Relaxed surfaces of BeMg11SnSi11As24 (P1)

Miller indices refer to the conventional cell with roughly a = 10.7 Å, b = 11.7 Å, c = 10.7 Å, alpha = 105.8°, beta = 110.1°, gamma = 105.8°. A slab's termination, or an adsorbate's site, needn't be the most stable one. Unless it was free, the lattice is the bulk crystal's, which may come from another functional.

A (12-2) slab (72 As, 3 Be, 33 Mg, 33 Si and 3 Sn atoms), relaxed in r2SCAN with the first 48 atoms held:
144
Lattice="13.5661 0 0 4.8816 19.8846 0 0 0 25.1118" pbc="T T F"
As 14.796 7.986 11.348
As 10.491 17.836 11.312
As 7.171 4.579 11.393
As 8.809 11.254 11.365
As 16.384 14.565 11.436
Mg 4.604 5.007 11.492
Si 8.351 6.622 11.478
Mg 12.201 8.216 11.492
As 4.847 9.367 11.453
Si 2.54 9.932 11.456
Mg 6.225 11.598 11.5
Si 9.998 13.295 11.48
Mg 13.828 15.011 11.516
Si 11.672 19.865 11.526
Mg 10.572 1.7 11.574
Si 14.366 3.349 11.63
As 10.668 6.129 11.624
As 12.301 12.925 11.585
Si 4.07 16.568 11.592
Mg 7.916 18.171 11.59
As 13.153 1.316 11.748
As 3.1 2.866 11.681
As 6.374 16.082 11.708
As 13.99 19.418 11.688
As 7.73 7.821 13.403
As 9.379 14.44 13.446
As 6.022 1.123 13.454
As 13.674 4.613 13.494
Si 5.433 8.277 13.498
As 15.593 11.019 13.466
As 17.101 17.955 13.457
Be 0.031 0.015 13.636
Si 3.709 1.636 13.593
Mg 7.526 3.279 13.623
Si 11.352 5.024 13.611
Mg 15.168 6.729 13.592
Mg 9.198 9.96 13.595
Mg 3.287 13.259 13.632
Si 7.067 14.899 13.62
Mg 10.911 16.557 13.563
Si 14.732 18.271 13.62
As 4.159 6.305 13.704
Sn 13.067 11.597 13.685
As 7.236 19.54 13.716
As 10.123 3.02 13.779
As 11.729 9.395 13.753
As 5.857 12.88 13.753
As 13.501 16.236 13.8
As 10.988 6.152 6.935
As 12.623 12.756 6.91
As 6.714 16.083 6.885
As 14.331 19.409 6.921
As 3.434 2.962 6.971
As 12.854 1.152 7.251
As 10.237 17.475 7.28
As 6.933 4.261 7.395
As 14.486 7.543 7.41
As 5.124 9.201 7.355
As 8.484 10.918 7.393
As 16.116 14.156 7.37
Mg 0.932 3.202 7.645
Mg 4.216 16.209 7.639
Mg 8.498 6.378 7.687
Mg 10.141 12.991 7.669
Mg 11.84 19.578 7.678
Si 10.585 1.23 7.79
Mg 2.612 9.556 7.845
Si 13.815 14.409 7.801
Si 7.951 17.709 7.768
Si 4.657 4.588 7.877
Si 12.176 7.786 7.859
Si 6.215 11.061 7.951
As 5.569 12.876 9.233
As 13.201 16.156 9.193
Mg 3.85 1.825 9.343
As 9.959 2.898 9.273
Mg 11.439 5.066 9.325
As 4.082 6.365 9.275
As 11.477 9.496 9.266
Mg 12.973 11.703 9.339
Mg 7.028 15.078 9.341
Mg 14.648 18.36 9.349
As 7.483 19.4 9.259
Si 7.621 3.315 9.439
Si 9.123 9.914 9.421
Si 16.799 13.285 9.447
Si 10.871 16.56 9.35
Sn 0.05 0.03 9.49
Si 1.692 6.657 9.454
Be 5.46 8.314 9.482
As 6.391 1.307 9.622
As 7.766 7.941 9.608
As 15.545 11.298 9.639
As 9.569 14.607 9.588
As 17.144 17.709 9.621
As 13.997 4.657 9.7
As 5.072 9.551 15.446
As 3.397 2.974 15.503
As 6.591 16.189 15.52
As 14.217 19.621 15.459
As 13.004 1.127 15.576
Si 10.677 1.665 15.647
As 10.981 6.259 15.592
Mg 14.397 3.393 15.739
Si 4.608 5.016 15.659
Mg 8.467 6.827 15.74
Si 12.24 8.26 15.745
Si 6.226 11.589 15.704
Si 7.779 18.228 15.657
Mg 6.747 0.036 15.763
As 6.939 4.681 15.787
Mg 2.519 9.937 15.808
As 12.572 12.991 15.821
Mg 10.014 13.467 15.841
Si 13.823 15.005 15.825
Mg 17.622 16.753 15.764
As 10.119 17.786 15.786
As 14.567 7.815 15.924
As 8.58 11.275 15.853
As 16.148 14.562 15.901
Be 13.229 11.378 17.178
Si 16.68 12.759 17.236
Si 4.864 19.407 17.205
Si 1.678 6.098 17.311
Si 9.38 9.618 17.258
Si 10.752 16.152 17.312
Mg 3.899 1.329 17.44
Mg 5.748 7.961 17.378
Sn 7.64 2.819 17.455
Mg 11.655 4.621 17.47
Mg 7.096 14.579 17.48
Mg 14.712 18.105 17.476
As 11.74 9.588 17.635
As 3.989 5.95 17.723
As 5.414 12.469 17.74
As 7.134 19.148 17.723
As 10.21 2.452 17.82
As 13.066 16.037 17.805
As 15.308 11.157 18.02
As 14.127 4.396 18.205
As 8.269 7.91 18.166
As 17.21 17.839 18.193
As 6.317 0.882 18.267
As 9.593 14.513 18.271

A (12-2) slab (72 As, 3 Be, 33 Mg, 33 Si and 3 Sn atoms), relaxed in r2SCAN with the first 48 atoms held:
144
Lattice="13.5661 0 0 4.8816 19.8846 0 0 0 25.1213" pbc="T T F"
As 7.186 19.422 11.312
As 10.167 2.737 11.375
As 3.954 6.157 11.355
As 11.676 9.673 11.366
As 5.478 12.725 11.363
As 13.131 16.214 11.403
Si 4.89 19.879 11.407
Mg 3.773 1.677 11.504
Mg 11.428 4.976 11.541
Si 1.641 6.616 11.529
Mg 5.486 8.275 11.472
Si 9.307 9.988 11.529
Be 13.054 11.617 11.545
Si 16.732 13.238 11.502
Mg 6.983 14.881 11.532
Si 10.809 16.626 11.52
Mg 14.625 18.331 11.501
Sn 7.642 3.314 11.594
As 15.377 11.257 11.625
As 17.181 17.907 11.613
As 6.304 1.112 11.662
As 13.998 4.598 11.662
As 8.076 7.953 11.709
As 9.58 14.622 11.688
As 13.207 1.271 13.373
As 8.827 11.305 13.409
As 16.406 14.573 13.426
As 14.768 7.898 13.454
Si 15.949 9.942 13.539
As 12.444 12.687 13.514
Si 10.138 13.251 13.517
Si 17.596 16.614 13.541
As 10.415 17.884 13.497
Si 0.821 3.299 13.587
Mg 4.603 5.02 13.635
Mg 12.201 8.326 13.554
Mg 6.232 11.535 13.553
Mg 13.822 14.917 13.561
As 6.332 16.244 13.646
Mg 7.859 18.331 13.577
Si 6.785 0.002 13.653
Mg 10.632 1.605 13.651
As 3.14 2.853 13.749
As 10.697 6.185 13.743
Si 8.397 6.668 13.691
As 4.699 9.448 13.685
As 7.184 4.635 13.809
As 13.971 19.401 13.769
As 15.652 10.945 6.846
As 5.966 1 6.942
As 13.67 4.431 6.896
As 7.748 7.717 6.86
As 9.542 14.279 6.945
As 17.231 17.87 7.06
As 4.292 6.169 7.322
As 11.878 9.235 7.308
As 10.26 2.887 7.387
As 6.09 12.736 7.365
As 13.735 16.067 7.411
As 7.28 19.406 7.433
Mg 1.656 6.385 7.635
Mg 9.281 9.659 7.638
Mg 7.584 2.96 7.678
Mg 3.457 12.964 7.692
Mg 11.075 16.26 7.681
Si 5.742 7.969 7.775
Sn 13.375 11.315 7.753
Si 7.514 14.546 7.829
Si 3.949 1.305 7.854
Si 11.686 4.712 7.851
Si 15.128 17.947 7.873
Be 4.962 19.513 7.933
As 4.98 9.599 9.239
As 6.618 16.153 9.231
As 14.165 19.584 9.178
Mg 6.655 0.015 9.301
Si 10.636 1.639 9.338
As 3.26 3.017 9.254
Mg 14.235 3.396 9.294
As 10.887 6.323 9.332
Mg 8.293 6.783 9.313
As 12.958 1.116 9.422
Si 4.548 5.016 9.358
Si 12.195 8.319 9.449
Mg 15.956 9.996 9.352
Si 6.257 11.593 9.416
Mg 9.993 13.347 9.409
Mg 17.603 16.611 9.36
Si 7.813 18.195 9.388
As 6.857 4.635 9.496
Si 13.83 14.954 9.511
As 14.508 7.834 9.632
As 8.572 11.149 9.626
As 12.583 12.931 9.648
As 16.134 14.47 9.613
As 10.133 17.753 9.569
As 6.256 1.417 15.478
As 13.622 4.481 15.469
As 7.691 7.934 15.532
As 15.334 11.123 15.453
As 9.633 14.376 15.518
As 16.957 17.797 15.463
Si 13.036 11.577 15.57
Mg 13.529 0.069 15.717
Si 3.891 1.732 15.704
Be 7.569 3.364 15.7
Si 11.308 4.958 15.673
Si 5.36 8.303 15.682
Si 14.649 18.221 15.704
As 9.923 2.989 15.82
Mg 15.037 6.662 15.782
As 11.706 9.617 15.829
Mg 9.107 10.094 15.763
Mg 16.702 13.33 15.756
Sn 7.091 14.914 15.766
Mg 10.808 16.666 15.81
As 4.088 6.306 15.923
As 5.687 12.717 15.877
As 13.395 16.21 15.854
As 7.481 19.622 15.881
Si 10.856 1.359 17.219
Si 4.996 4.616 17.206
Mg 8.514 6.253 17.303
Si 12.528 7.969 17.252
Si 14.244 14.585 17.265
Mg 0.908 3.027 17.405
Mg 2.512 9.647 17.435
Si 6.562 11.181 17.35
Si 8.254 18.006 17.354
Mg 11.798 19.72 17.416
Mg 10.242 12.836 17.471
Mg 4.168 16.398 17.49
As 12.886 12.695 17.635
As 3.55 2.861 17.737
As 11.134 6.121 17.711
As 14.407 19.38 17.737
As 7.098 4.155 17.83
As 5.143 9.361 17.775
As 6.796 16.284 17.979
As 12.888 1.093 18.093
As 14.525 7.698 18.187
As 8.589 10.967 18.244
As 16.253 14.354 18.187
As 10.297 17.734 18.189

A (-221) slab (72 As, 3 Be, 33 Mg, 33 Si and 3 Sn atoms), relaxed in r2SCAN with the first 48 atoms held:
144
Lattice="13.5837 0 0 4.929 19.8976 0 0 0 25.1077" pbc="T T F"
As 1.18 2.047 11.304
As 3.203 8.81 11.335
As 10.443 11.891 11.306
As 12.109 18.604 11.339
Si 0.014 0.015 11.39
As 8.864 5.314 11.367
Sn 1.727 6.649 11.444
Be 5.48 8.307 11.449
Mg 13.041 11.56 11.434
As 4.558 15.321 11.359
Mg 3.756 1.75 11.466
Si 7.637 3.308 11.477
Si 9.165 9.899 11.48
Si 16.852 13.331 11.502
Mg 7.124 14.927 11.453
Mg 14.689 18.263 11.5
As 11.288 0.481 11.611
As 5.34 3.794 11.637
Mg 11.441 4.981 11.562
As 12.777 7.208 11.614
As 6.797 10.215 11.581
Si 10.884 16.595 11.574
As 8.584 17.089 11.639
As 14.516 13.717 11.686
As 5.654 18.725 13.334
As 8.303 2.108 13.393
As 9.87 8.792 13.437
As 3.958 12.164 13.43
Mg 8.388 6.655 13.549
As 5.806 7.108 13.49
Mg 2.49 10.011 13.546
Si 6.225 11.537 13.468
Mg 10.164 13.228 13.532
As 7.589 13.441 13.504
Mg 17.643 16.666 13.523
Si 10.606 1.642 13.557
Mg 0.813 3.251 13.59
Si 4.688 5.001 13.555
As 2.38 5.316 13.551
Si 12.177 8.322 13.576
Si 13.831 14.924 13.611
As 11.504 15.476 13.608
Si 7.993 18.319 13.554
Mg 11.693 19.895 13.569
As 4.201 0.48 13.683
As 13.463 10.296 13.686
As 15.06 16.927 13.702
As 11.833 3.653 13.804
As 4.855 3.705 6.885
As 12.49 7.177 6.87
As 6.612 10.374 6.896
As 14.213 13.791 6.89
As 8.34 17.019 6.89
As 11.481 0.692 6.959
As 4.838 15.658 7.328
As 12.267 19.033 7.253
As 1.34 2.024 7.389
As 8.998 5.687 7.383
As 3.169 9.012 7.356
As 10.793 12.295 7.357
Mg 7.37 3.552 7.629
Mg 14.998 6.999 7.609
Mg 16.71 13.661 7.623
Mg 9.102 10.243 7.666
Mg 10.805 16.836 7.699
Sn 14.848 18.75 7.653
Si 3.697 2.035 7.82
Si 11.326 5.523 7.805
Si 13.102 12.098 7.803
Si 7.132 15.384 7.78
Be 13.459 0.282 7.91
Si 5.447 8.762 7.884
As 12.042 3.849 9.243
As 13.776 10.355 9.192
As 7.741 13.643 9.188
As 4.43 0.394 9.268
Mg 10.656 1.65 9.319
Si 14.349 3.275 9.306
Mg 4.664 4.85 9.292
As 2.105 5.205 9.322
Mg 12.165 8.253 9.284
Mg 6.224 11.477 9.32
As 15.403 16.887 9.328
Mg 7.89 18.12 9.277
Si 2.557 10.014 9.388
Si 10.075 13.243 9.391
Mg 13.863 14.761 9.357
Si 4.144 16.576 9.381
As 5.332 18.65 9.444
Si 11.698 19.891 9.371
Si 8.359 6.625 9.453
As 6.02 7.134 9.494
As 8.046 1.979 9.564
As 9.618 8.612 9.591
As 3.695 12.074 9.56
As 11.321 15.241 9.69
As 10.981 0.29 15.425
As 6.644 10.292 15.394
As 5.117 3.699 15.476
As 12.632 6.972 15.455
Si 5.414 8.303 15.524
As 14.311 13.607 15.499
As 8.663 17.094 15.456
Be 10.925 16.586 15.566
Si 14.624 18.215 15.643
Si 3.819 1.721 15.669
Si 11.387 4.974 15.715
Mg 9.19 9.875 15.744
Si 13.085 11.596 15.65
Sn 7.181 14.923 15.651
Mg 4.91 19.785 15.655
Mg 7.641 3.146 15.75
As 9.047 5.386 15.829
Mg 15.187 6.531 15.769
As 3.084 8.71 15.787
As 10.751 11.993 15.848
Mg 3.283 13.172 15.792
As 4.607 15.444 15.818
As 12.25 18.542 15.78
As 1.472 2.077 15.892
Si 6.775 0.404 17.216
Si 8.417 7.133 17.212
Si 16.071 10.418 17.24
Si 10.075 13.751 17.191
Si 14.393 3.813 17.279
Mg 13.618 15.367 17.253
Si 17.624 17.149 17.257
Mg 10.515 1.866 17.412
Mg 4.455 5.29 17.382
Mg 12.079 8.594 17.389
Mg 7.812 18.605 17.372
Mg 6.158 11.731 17.464
As 6.103 7.37 17.569
As 4.507 0.777 17.71
As 12.089 4.006 17.748
As 13.768 10.641 17.691
As 11.093 15.689 17.701
As 15.321 17.366 17.724
As 7.864 13.736 17.888
As 8.016 2.012 18.127
As 9.582 8.781 18.144
As 5.296 18.777 18.102
As 1.981 5.475 18.184
As 3.674 12.047 18.181

A (001) slab (48 As, 2 Be, 22 Mg, 22 Si and 2 Sn atoms), relaxed in r2SCAN with the first 51 atoms held:
96
Lattice="10.7366 0 0 3.188 11.2931 0 0 0 32.5786" pbc="T T F"
Mg 6.361 4.28 11.386
As 10.271 10.974 11.602
As 8.723 5.353 11.724
Mg 10.154 3.169 12.04
Mg 11.757 8.884 12.093
As 1.873 4.014 12.37
As 3.419 9.824 12.581
Si 3.13 2.075 12.884
Si 4.755 7.869 12.912
As 6.999 8.521 13.213
As 5.392 2.732 13.265
Si 6.987 0.985 13.562
Si 8.533 6.771 13.598
As 9.214 1.683 13.976
As 10.664 7.654 14.119
Mg 12.328 5.663 14.375
Be 3.174 11.245 14.401
As 2.113 0.982 14.757
As 3.909 6.766 14.799
Mg 5.288 4.58 15.107
Mg 6.921 10.252 15.155
As 7.696 5.49 15.36
As 9.405 11.052 15.414
Sn 9.145 3.412 15.943
Si 10.785 9.208 15.897
As 13.046 9.974 16.181
As 11.546 4.231 16.398
Si 2.192 2.379 16.689
Si 3.775 8.154 16.692
As 4.31 3.327 17.16
As 5.915 9.007 17.211
Mg 7.601 7.034 17.448
Mg 5.929 1.323 17.491
As 9.959 8.138 17.848
As 8.23 2.301 18.108
Mg 9.748 0.219 18.296
Mg 11.343 5.98 18.301
As 1.447 1.097 18.522
As 3.042 6.841 18.527
Si 4.317 4.883 18.955
Si 5.938 10.498 19.033
As 6.549 5.546 19.322
As 8.157 11.18 19.435
Si 9.707 9.447 19.807
Si 8.031 3.81 19.89
As 10.154 4.744 20.267
As 11.786 10.408 20.364
Mg 1.066 2.747 20.483
Mg 2.694 8.382 20.624
As 3.416 3.783 20.839
As 5.056 9.454 20.962
As 6.612 10.938 7.511
As 10.785 10.753 7.727
As 9.489 4.968 7.993
Si 8.609 9.937 8.181
As 2.965 4.323 8.393
Si 7.253 4.7 8.534
Mg 12.733 9.092 8.488
Mg 11.357 3.307 8.635
As 4.765 9.568 8.698
Mg 3.945 1.998 8.941
Mg 5.827 7.087 9.06
As 6.532 2.635 9.209
As 8.177 8.116 9.43
Si 7.945 0.788 9.687
Si 9.735 6.411 9.814
As 10.241 1.369 9.988
As 11.946 7.156 10.15
Si 2.649 5.257 10.48
Si 4.231 10.935 10.63
As 3.099 0.681 11.031
As 4.665 6.274 11.184
Mg 7.891 9.968 11.281
Mg 4.887 1.684 21.292
Mg 6.521 7.235 21.283
As 8.999 8.042 21.594
As 7.25 2.659 21.734
Si 8.521 0.715 22.124
Si 10.18 6.048 22.23
As 10.78 1.359 22.477
As 12.446 6.85 22.589
Si 3.395 5.119 22.848
Si 4.681 10.853 22.865
As 3.704 0.31 23.239
As 5.654 5.733 23.355
Be 7.354 4.037 23.522
Mg 8.628 9.731 23.493
Mg 12.472 9.081 24.008
Mg 11.061 3.401 24.08
As 10.667 11.258 24.117
As 9.213 5.209 24.174
Si 4.305 2.142 24.42
Sn 6.167 8.031 24.445
As 2.84 3.9 24.81
As 4.105 9.659 24.766
As 6.547 2.178 25.038

A (1-10) slab (48 As, 2 Be, 22 Mg, 22 Si and 2 Sn atoms), relaxed in r2SCAN with the first 49 atoms held:
96
Lattice="10.7519 0 0 3.8694 11.711 0 0 0 31.8342" pbc="T T F"
Si 12.468 6.991 11.386
As 9.408 3.45 11.661
Si 8.65 5.672 11.823
As 5.808 1.967 12.019
Mg 4.926 4.422 12.133
As 2.168 0.844 12.201
As 12.848 11.51 12.445
Mg 1.136 3.214 12.461
Si 8.022 1.95 12.824
Si 4.302 0.601 13.218
As 8.985 10.082 13.21
Mg 4.419 11.026 13.535
As 5.458 8.639 13.579
As 12.604 7.484 13.687
Mg 11.493 9.845 13.949
As 8.415 6.253 14.143
Si 7.66 8.508 14.393
As 4.886 5.038 14.682
Si 3.969 7.246 14.733
As 12.007 3.823 14.96
As 7.885 2.632 15.09
Mg 10.856 6.133 15.081
Be 7.075 4.797 15.417
As 4.109 1.288 15.465
Si 3.429 3.518 15.779
As 4.162 11.549 16.055
Sn 10.258 2.314 16.154
Mg 6.468 0.972 16.531
As 11.387 10.272 16.529
As 7.701 9.09 16.682
As 3.711 7.912 16.978
Mg 6.577 11.418 17.005
Si 13.603 10.083 17.313
As 10.554 6.68 17.603
Si 9.827 8.916 17.677
As 7.049 5.16 17.779
Mg 6.066 7.577 18.033
As 3.386 3.96 18.086
Mg 2.247 6.279 18.363
As 10.142 3.004 18.634
Si 9.215 5.136 18.779
As 6.237 1.604 19.061
Si 5.51 3.856 19.071
As 2.668 0.14 19.604
Mg 1.762 2.58 19.592
As 13.661 10.639 19.61
Mg 8.685 1.27 19.907
As 9.676 9.601 19.927
Si 4.937 0.049 20.282
As 8.128 6.593 7.074
As 12.203 4.728 7.274
Sn 8.415 9.185 7.533
As 4.92 4.941 7.58
Mg 3.061 6.716 8.11
Mg 10.92 2.691 8.313
Mg 10.161 5.8 8.448
As 3.576 1.704 8.549
Si 6.973 5.331 8.712
As 0.148 0.152 8.84
Si 3.097 3.985 8.815
As 10.901 10.9 9.012
As 8.454 3.333 9.247
Mg 6.113 1.577 9.418
As 6.998 9.806 9.637
Si 2.274 0.275 9.89
As 2.959 8.509 10.062
Si 12.979 10.842 10.077
As 10.202 7.083 10.733
Mg 9.402 9.619 10.697
As 6.58 5.99 10.888
As 2.629 4.804 11.048
Mg 5.413 8.287 10.974
As 5.777 8.181 20.666
Si 5.009 10.412 20.692
As 12.873 6.754 20.762
Mg 12.001 9.212 21.02
As 9.352 5.69 21.114
As 5.288 4.625 21.373
Mg 8.295 8.003 21.527
Si 4.208 6.766 21.764
Si 11.526 5.397 22.078
As 1.377 3.105 22.152
Mg 7.703 4.09 22.183
As 8.594 1.721 22.512
Mg 3.874 2.767 22.451
As 5.022 0.484 22.618
As 4.757 11 22.999
Si 10.768 1.572 23.444
Be 3.235 9.44 23.572
As 11.899 10.064 23.569
Mg 7.31 10.385 23.585
Si 7.058 0.532 23.91
As 3.579 7.264 24.026
Si 10.566 8.269 23.978
As 8.345 8.059 24.19
As 11.965 6.378 24.264
